Relaxed structures from a DFT study of SiH3OC(CF3)(CHC(CF3)(O)) adsorbed on Rh(211)

They can include metastable forms and reference structures, such as a clean host or a free molecule. Learned potentials proposed many of the starting structures, and made any amorphous part.

A slab (C5F6H4O2Rh120Si), relaxed in rev-vdW-DF2 with the first 60 atoms held:
138
Lattice="13.4753 0 0 -2.6951 13.2031 0 0 0 30" pbc="T T F"
Rh 6.738 0 6
Rh -0.27 1.32 6
Rh 6.199 2.641 6
Rh -0.808 3.961 6
Rh 5.66 5.281 6
Rh -1.347 6.601 6
Rh 5.121 7.922 6
Rh -1.887 9.242 6
Rh 4.582 10.562 6
Rh -2.426 11.883 6
Rh 2.156 0.44 6.778
Rh 8.624 1.76 6.778
Rh 1.617 3.081 6.778
Rh 8.085 4.401 6.778
Rh 1.078 5.721 6.778
Rh 7.546 7.042 6.778
Rh 0.539 8.362 6.778
Rh 7.007 9.682 6.778
Rh 0 11.002 6.778
Rh 6.468 12.323 6.778
Rh 11.05 0.88 7.556
Rh 4.043 2.2 7.556
Rh 10.511 3.521 7.556
Rh 3.504 4.841 7.556
Rh 9.972 6.161 7.556
Rh 2.965 7.482 7.556
Rh 9.433 8.802 7.556
Rh 2.426 10.122 7.556
Rh 8.894 11.443 7.556
Rh 1.887 12.763 7.556
Rh 0 0 8.334
Rh 6.468 1.32 8.334
Rh -0.539 2.641 8.334
Rh 5.929 3.961 8.334
Rh -1.078 5.281 8.334
Rh 5.39 6.601 8.334
Rh -1.617 7.922 8.334
Rh 4.851 9.242 8.334
Rh -2.156 10.562 8.334
Rh 4.312 11.883 8.334
Rh 8.894 0.44 9.112
Rh 1.887 1.76 9.112
Rh 8.355 3.081 9.112
Rh 1.347 4.401 9.112
Rh 7.816 5.721 9.112
Rh 0.808 7.042 9.112
Rh 7.277 8.362 9.112
Rh 0.27 9.682 9.112
Rh 6.738 11.002 9.112
Rh -0.269 12.323 9.112
Rh 4.312 0.88 9.89
Rh 10.78 2.2 9.89
Rh 3.773 3.521 9.89
Rh 10.241 4.841 9.89
Rh 3.234 6.161 9.89
Rh 9.702 7.482 9.89
Rh 2.695 8.802 9.89
Rh 9.163 10.122 9.89
Rh 2.156 11.443 9.89
Rh 8.624 12.763 9.89
Rh 4.562 10.559 10.648
Rh 6.719 -0.001 10.652
Rh 13.184 1.317 10.651
Rh 6.181 2.641 10.655
Rh 12.642 3.954 10.656
Rh 5.649 5.278 10.657
Rh 12.108 6.598 10.654
Rh 5.105 7.915 10.655
Rh 11.562 9.238 10.654
Rh 11.025 11.879 10.651
Rh 2.121 0.431 11.392
Rh 8.595 1.768 11.399
Rh 1.58 3.072 11.393
Rh 8.066 4.403 11.415
Rh 1.061 5.716 11.38
Rh 7.525 7.039 11.406
Rh 0.512 8.357 11.386
Rh 6.979 9.665 11.396
Rh -0.034 10.995 11.391
Rh 6.436 12.316 11.388
Rh 11.046 0.88 12.157
Rh 4.038 2.2 12.175
Rh 10.5 3.546 12.228
Rh 3.504 4.84 12.178
Rh 9.979 6.164 12.241
Rh 2.971 7.48 12.177
Rh 9.429 8.78 12.21
Rh 2.423 10.12 12.176
Rh 8.892 11.429 12.175
Rh 1.883 12.764 12.175
Rh 13.474 0.001 13.033
Rh 6.46 1.316 13.03
Rh 12.932 2.643 13.036
Rh 5.922 3.942 13.032
Rh -1.049 5.297 12.982
Rh -1.603 7.922 13.021
Rh 4.831 9.262 13.018
Rh -2.148 10.563 13.029
Rh 4.304 11.888 13.034
Rh 5.36 6.605 13.057
Rh 8.866 0.431 13.678
Rh 1.872 1.757 13.691
Rh 8.338 3.062 13.712
Rh 1.337 4.397 13.689
Rh 0.806 7.043 13.683
Rh 7.244 8.399 13.715
Rh 0.261 9.682 13.69
Rh 6.71 11.004 13.678
Rh -0.281 12.321 13.691
Rh 7.78 5.699 13.788
Rh 4.252 0.869 14.414
Rh 10.728 2.091 14.44
Rh 3.713 3.503 14.416
Rh 3.155 6.141 14.424
Rh 2.638 8.793 14.416
Rh 9.096 10.158 14.402
Rh 2.099 11.433 14.413
Rh 8.559 12.752 14.393
H 6.497 6.729 14.478
Rh 9.689 7.565 14.541
Rh 10.306 4.751 14.633
H 10.433 3.349 15.622
Si 8.37 5.01 15.889
O 11.568 5.494 16.197
C 10.623 7.701 16.484
C 11.632 6.686 16.575
C 9.195 7.44 16.585
H 10.954 8.711 16.739
H 7.722 4.001 16.782
F 7.063 8.468 16.915
F 8.812 9.797 16.937
O 8.693 6.226 17.021
F 0.478 6.254 17.005
F -0.16 8.345 17.026
C -0.538 7.075 17.311
C 8.365 8.532 17.255
F -0.75 7.003 18.649
F 8.44 8.44 18.6

A slab (C5F6H4O2Rh120Si), relaxed in rev-vdW-DF2 with the first 60 atoms held:
138
Lattice="13.4753 0 0 -2.6951 13.2031 0 0 0 30" pbc="T T F"
Rh 6.738 0 6
Rh -0.27 1.32 6
Rh 6.199 2.641 6
Rh -0.808 3.961 6
Rh 5.66 5.281 6
Rh -1.347 6.601 6
Rh 5.121 7.922 6
Rh -1.887 9.242 6
Rh 4.582 10.562 6
Rh -2.426 11.883 6
Rh 2.156 0.44 6.778
Rh 8.624 1.76 6.778
Rh 1.617 3.081 6.778
Rh 8.085 4.401 6.778
Rh 1.078 5.721 6.778
Rh 7.546 7.042 6.778
Rh 0.539 8.362 6.778
Rh 7.007 9.682 6.778
Rh 0 11.002 6.778
Rh 6.468 12.323 6.778
Rh 11.05 0.88 7.556
Rh 4.043 2.2 7.556
Rh 10.511 3.521 7.556
Rh 3.504 4.841 7.556
Rh 9.972 6.161 7.556
Rh 2.965 7.482 7.556
Rh 9.433 8.802 7.556
Rh 2.426 10.122 7.556
Rh 8.894 11.443 7.556
Rh 1.887 12.763 7.556
Rh 0 0 8.334
Rh 6.468 1.32 8.334
Rh -0.539 2.641 8.334
Rh 5.929 3.961 8.334
Rh -1.078 5.281 8.334
Rh 5.39 6.601 8.334
Rh -1.617 7.922 8.334
Rh 4.851 9.242 8.334
Rh -2.156 10.562 8.334
Rh 4.312 11.883 8.334
Rh 8.894 0.44 9.112
Rh 1.887 1.76 9.112
Rh 8.355 3.081 9.112
Rh 1.347 4.401 9.112
Rh 7.816 5.721 9.112
Rh 0.808 7.042 9.112
Rh 7.277 8.362 9.112
Rh 0.27 9.682 9.112
Rh 6.738 11.002 9.112
Rh -0.269 12.323 9.112
Rh 4.312 0.88 9.89
Rh 10.78 2.2 9.89
Rh 3.773 3.521 9.89
Rh 10.241 4.841 9.89
Rh 3.234 6.161 9.89
Rh 9.702 7.482 9.89
Rh 2.695 8.802 9.89
Rh 9.163 10.122 9.89
Rh 2.156 11.443 9.89
Rh 8.624 12.763 9.89
Rh 13.187 1.317 10.652
Rh 6.174 2.635 10.653
Rh 12.647 3.957 10.653
Rh 5.635 5.276 10.659
Rh 12.109 6.599 10.651
Rh 5.096 7.92 10.652
Rh 11.569 9.239 10.652
Rh 4.558 10.559 10.652
Rh 11.031 11.879 10.652
Rh 4.02 13.197 10.652
Rh 2.126 0.44 11.395
Rh 8.591 1.753 11.391
Rh 1.591 3.081 11.402
Rh 8.058 4.395 11.387
Rh 1.051 5.71 11.399
Rh 7.519 7.037 11.388
Rh 0.51 8.352 11.392
Rh 6.974 9.674 11.394
Rh -0.029 10.999 11.391
Rh 6.434 12.314 11.393
Rh 11.047 0.881 12.176
Rh 4.033 2.224 12.21
Rh 10.506 3.52 12.175
Rh 3.503 4.852 12.229
Rh 9.973 6.162 12.176
Rh 2.963 7.458 12.198
Rh 9.431 8.803 12.177
Rh 2.424 10.112 12.181
Rh 8.893 11.445 12.177
Rh 1.879 12.78 12.185
Rh 13.473 0.001 13.034
Rh 6.475 1.325 13.023
Rh 12.933 2.637 13.038
Rh 5.946 3.965 13.013
Rh 12.39 5.288 13.033
Rh 5.407 6.61 13.011
Rh 11.855 7.929 13.034
Rh 4.856 9.245 13.031
Rh 11.317 10.566 13.036
Rh 4.311 11.886 13.035
Rh 8.883 0.439 13.691
Rh 1.867 1.753 13.697
Rh 8.349 3.08 13.692
Rh 1.302 4.387 13.693
Rh 7.816 5.72 13.69
Rh 0.779 7.048 13.683
Rh 7.27 8.361 13.699
Rh 0.25 9.683 13.686
Rh 6.727 11.002 13.693
Rh -0.287 12.319 13.688
Rh 4.259 0.844 14.413
Rh 10.726 2.188 14.414
Rh 10.189 4.828 14.416
Rh 9.652 7.473 14.415
Rh 2.631 8.817 14.408
Rh 9.11 10.114 14.414
Rh 2.091 11.427 14.405
Rh 8.567 12.752 14.413
Rh 3.791 3.483 14.515
Rh 3.169 6.186 14.493
H 6.226 7.141 16.236
C 4.763 3.697 16.415
O 5.824 4.546 16.358
C 3.384 4.08 16.547
C 2.911 5.465 16.501
O 3.734 6.49 16.454
F 6.338 1.905 16.618
F 0.623 4.79 16.749
F 1.052 6.934 16.907
H 2.698 3.342 16.972
F 4.247 1.434 17.075
C 5.2 2.417 17.125
C 1.544 5.705 17.153
Si 6.269 5.966 17.154
H 7.7 5.698 17.485
F 5.424 2.671 18.44
H 5.483 6.135 18.406
F 1.66 5.58 18.503

A slab (C5F6H4O2Rh120Si), relaxed in rev-vdW-DF2 with the first 60 atoms held:
138
Lattice="13.4753 0 0 -2.6951 13.2031 0 0 0 30" pbc="T T F"
Rh 6.738 0 6
Rh -0.27 1.32 6
Rh 6.199 2.641 6
Rh -0.808 3.961 6
Rh 5.66 5.281 6
Rh -1.347 6.601 6
Rh 5.121 7.922 6
Rh -1.887 9.242 6
Rh 4.582 10.562 6
Rh -2.426 11.883 6
Rh 2.156 0.44 6.778
Rh 8.624 1.76 6.778
Rh 1.617 3.081 6.778
Rh 8.085 4.401 6.778
Rh 1.078 5.721 6.778
Rh 7.546 7.042 6.778
Rh 0.539 8.362 6.778
Rh 7.007 9.682 6.778
Rh 0 11.002 6.778
Rh 6.468 12.323 6.778
Rh 11.05 0.88 7.556
Rh 4.043 2.2 7.556
Rh 10.511 3.521 7.556
Rh 3.504 4.841 7.556
Rh 9.972 6.161 7.556
Rh 2.965 7.482 7.556
Rh 9.433 8.802 7.556
Rh 2.426 10.122 7.556
Rh 8.894 11.443 7.556
Rh 1.887 12.763 7.556
Rh 0 0 8.334
Rh 6.468 1.32 8.334
Rh -0.539 2.641 8.334
Rh 5.929 3.961 8.334
Rh -1.078 5.281 8.334
Rh 5.39 6.601 8.334
Rh -1.617 7.922 8.334
Rh 4.851 9.242 8.334
Rh -2.156 10.562 8.334
Rh 4.312 11.883 8.334
Rh 8.894 0.44 9.112
Rh 1.887 1.76 9.112
Rh 8.355 3.081 9.112
Rh 1.347 4.401 9.112
Rh 7.816 5.721 9.112
Rh 0.808 7.042 9.112
Rh 7.277 8.362 9.112
Rh 0.27 9.682 9.112
Rh 6.738 11.002 9.112
Rh -0.269 12.323 9.112
Rh 4.312 0.88 9.89
Rh 10.78 2.2 9.89
Rh 3.773 3.521 9.89
Rh 10.241 4.841 9.89
Rh 3.234 6.161 9.89
Rh 9.702 7.482 9.89
Rh 2.695 8.802 9.89
Rh 9.163 10.122 9.89
Rh 2.156 11.443 9.89
Rh 8.624 12.763 9.89
Rh 13.187 1.314 10.656
Rh 6.182 2.635 10.653
Rh 12.643 3.958 10.651
Rh 5.641 5.276 10.653
Rh 12.105 6.597 10.653
Rh 5.102 7.917 10.651
Rh 11.567 9.238 10.653
Rh 4.564 10.559 10.652
Rh 11.03 11.878 10.659
Rh 4.025 13.199 10.653
Rh 2.127 0.433 11.391
Rh 8.594 1.74 11.419
Rh 1.584 3.072 11.391
Rh 8.058 4.388 11.393
Rh 1.045 5.714 11.392
Rh 7.514 7.037 11.391
Rh 0.505 8.355 11.392
Rh 6.976 9.687 11.401
Rh -0.033 10.994 11.392
Rh 6.436 12.324 11.417
Rh 11.038 0.867 12.195
Rh 4.042 2.2 12.177
Rh 10.512 3.496 12.199
Rh 3.502 4.841 12.176
Rh 9.97 6.155 12.173
Rh 2.962 7.482 12.176
Rh 9.427 8.813 12.178
Rh 2.423 10.123 12.177
Rh 8.889 11.461 12.194
Rh 1.881 12.762 12.176
Rh 0.003 0.004 13.035
Rh 6.462 1.325 13.031
Rh -0.525 2.643 13.015
Rh 5.928 3.964 13.036
Rh -1.075 5.282 13.035
Rh 5.387 6.6 13.037
Rh -1.619 7.925 13.037
Rh 4.848 9.237 13.03
Rh -2.155 10.57 13.037
Rh 4.304 11.878 13.018
Rh 1.881 1.761 13.693
Rh 8.341 3.094 13.692
Rh 1.34 4.4 13.692
Rh 7.797 5.722 13.688
Rh 0.795 7.04 13.692
Rh 7.261 8.35 13.69
Rh 0.257 9.681 13.691
Rh 6.727 10.977 13.701
Rh -0.281 12.323 13.693
Rh 8.861 0.435 13.77
Rh 4.258 0.87 14.415
Rh 10.776 2.255 14.426
Rh 3.718 3.511 14.414
Rh 10.176 4.853 14.407
Rh 3.176 6.15 14.414
Rh 9.646 7.465 14.409
Rh 2.637 8.788 14.412
Rh 9.121 10.075 14.409
Rh 2.096 11.434 14.414
Rh 8.624 12.752 14.522
O 8.436 0.095 15.874
C 11.379 0.394 16.425
C 6.458 12.366 16.367
O 10.791 1.675 16.517
C 7.882 12.396 16.546
F 4.482 11.016 16.578
F 0.062 1.378 16.663
H 8.468 2.728 16.943
H 8.33 11.535 17.047
C 12.719 0.422 17.144
F 6.386 10.056 17.073
C 5.706 11.228 17.088
F 10.661 12.437 17.072
Si 9.673 2.264 17.674
H 10.366 3.396 18.341
F 5.546 11.578 18.397
F 12.532 0.699 18.474
H 9.399 1.148 18.616

A slab (C5F6H4O2Rh120Si), relaxed in rev-vdW-DF2 with the first 60 atoms held:
138
Lattice="13.4753 0 0 -2.6951 13.2031 0 0 0 30" pbc="T T F"
Rh 6.738 0 6
Rh -0.27 1.32 6
Rh 6.199 2.641 6
Rh -0.808 3.961 6
Rh 5.66 5.281 6
Rh -1.347 6.601 6
Rh 5.121 7.922 6
Rh -1.887 9.242 6
Rh 4.582 10.562 6
Rh -2.426 11.883 6
Rh 2.156 0.44 6.778
Rh 8.624 1.76 6.778
Rh 1.617 3.081 6.778
Rh 8.085 4.401 6.778
Rh 1.078 5.721 6.778
Rh 7.546 7.042 6.778
Rh 0.539 8.362 6.778
Rh 7.007 9.682 6.778
Rh 0 11.002 6.778
Rh 6.468 12.323 6.778
Rh 11.05 0.88 7.556
Rh 4.043 2.2 7.556
Rh 10.511 3.521 7.556
Rh 3.504 4.841 7.556
Rh 9.972 6.161 7.556
Rh 2.965 7.482 7.556
Rh 9.433 8.802 7.556
Rh 2.426 10.122 7.556
Rh 8.894 11.443 7.556
Rh 1.887 12.763 7.556
Rh 0 0 8.334
Rh 6.468 1.32 8.334
Rh -0.539 2.641 8.334
Rh 5.929 3.961 8.334
Rh -1.078 5.281 8.334
Rh 5.39 6.601 8.334
Rh -1.617 7.922 8.334
Rh 4.851 9.242 8.334
Rh -2.156 10.562 8.334
Rh 4.312 11.883 8.334
Rh 8.894 0.44 9.112
Rh 1.887 1.76 9.112
Rh 8.355 3.081 9.112
Rh 1.347 4.401 9.112
Rh 7.816 5.721 9.112
Rh 0.808 7.042 9.112
Rh 7.277 8.362 9.112
Rh 0.27 9.682 9.112
Rh 6.738 11.002 9.112
Rh -0.269 12.323 9.112
Rh 4.312 0.88 9.89
Rh 10.78 2.2 9.89
Rh 3.773 3.521 9.89
Rh 10.241 4.841 9.89
Rh 3.234 6.161 9.89
Rh 9.702 7.482 9.89
Rh 2.695 8.802 9.89
Rh 9.163 10.122 9.89
Rh 2.156 11.443 9.89
Rh 8.624 12.763 9.89
Rh 6.72 -0.001 10.653
Rh 13.184 1.314 10.651
Rh 6.181 2.638 10.653
Rh 12.647 3.96 10.655
Rh 5.642 5.278 10.652
Rh 12.106 6.599 10.658
Rh 5.102 7.919 10.652
Rh 11.566 9.238 10.653
Rh 4.563 10.56 10.654
Rh 11.028 11.879 10.654
Rh 2.123 0.432 11.392
Rh 8.588 1.767 11.42
Rh 1.584 3.075 11.391
Rh 8.056 4.387 11.417
Rh 1.049 5.716 11.391
Rh 7.52 7.025 11.4
Rh 0.506 8.355 11.393
Rh 6.976 9.674 11.39
Rh -0.034 10.995 11.392
Rh 6.439 12.324 11.393
Rh 11.041 0.905 12.198
Rh 4.039 2.2 12.175
Rh 10.495 3.53 12.195
Rh 3.503 4.841 12.178
Rh 9.974 6.144 12.195
Rh 2.963 7.482 12.177
Rh 9.432 8.791 12.178
Rh 2.422 10.123 12.177
Rh 8.889 11.448 12.173
Rh 1.885 12.763 12.176
Rh 0.002 0.007 13.036
Rh 6.463 1.319 13.031
Rh -0.526 2.65 13.014
Rh 5.921 3.968 13.018
Rh -1.074 5.284 13.034
Rh 5.385 6.61 13.029
Rh -1.614 7.922 13.037
Rh 4.846 9.247 13.037
Rh -2.158 10.566 13.037
Rh 4.311 11.886 13.037
Rh 8.887 0.424 13.692
Rh 1.878 1.76 13.691
Rh 1.342 4.401 13.692
Rh 7.796 5.742 13.701
Rh 0.799 7.04 13.694
Rh 7.257 8.368 13.69
Rh 0.257 9.681 13.692
Rh 6.72 10.997 13.688
Rh -0.282 12.321 13.691
Rh 8.326 3.076 13.771
Rh 4.257 0.868 14.414
Rh 10.8 2.147 14.425
Rh 3.717 3.505 14.414
Rh 3.178 6.153 14.414
Rh 9.646 7.509 14.409
Rh 2.637 8.792 14.414
Rh 9.105 10.116 14.409
Rh 2.098 11.432 14.413
Rh 8.57 12.725 14.407
Rh 10.241 4.851 14.523
O 7.807 3.224 15.878
C 10.635 4.089 16.425
C 8.107 4.363 16.368
O 10.592 2.681 16.516
C 9.431 4.885 16.55
F 5.762 4.851 16.563
F -0.468 4.021 16.656
H 8.856 0.806 16.927
C 11.883 4.585 17.14
C 6.971 5.125 17.082
H 9.513 5.853 17.051
F 12.009 5.927 17.067
F 7.149 6.468 17.069
Si 9.782 1.7 17.665
H 10.858 0.923 18.333
F 6.948 4.739 18.39
F 11.821 4.257 18.469
H 9.092 2.617 18.608
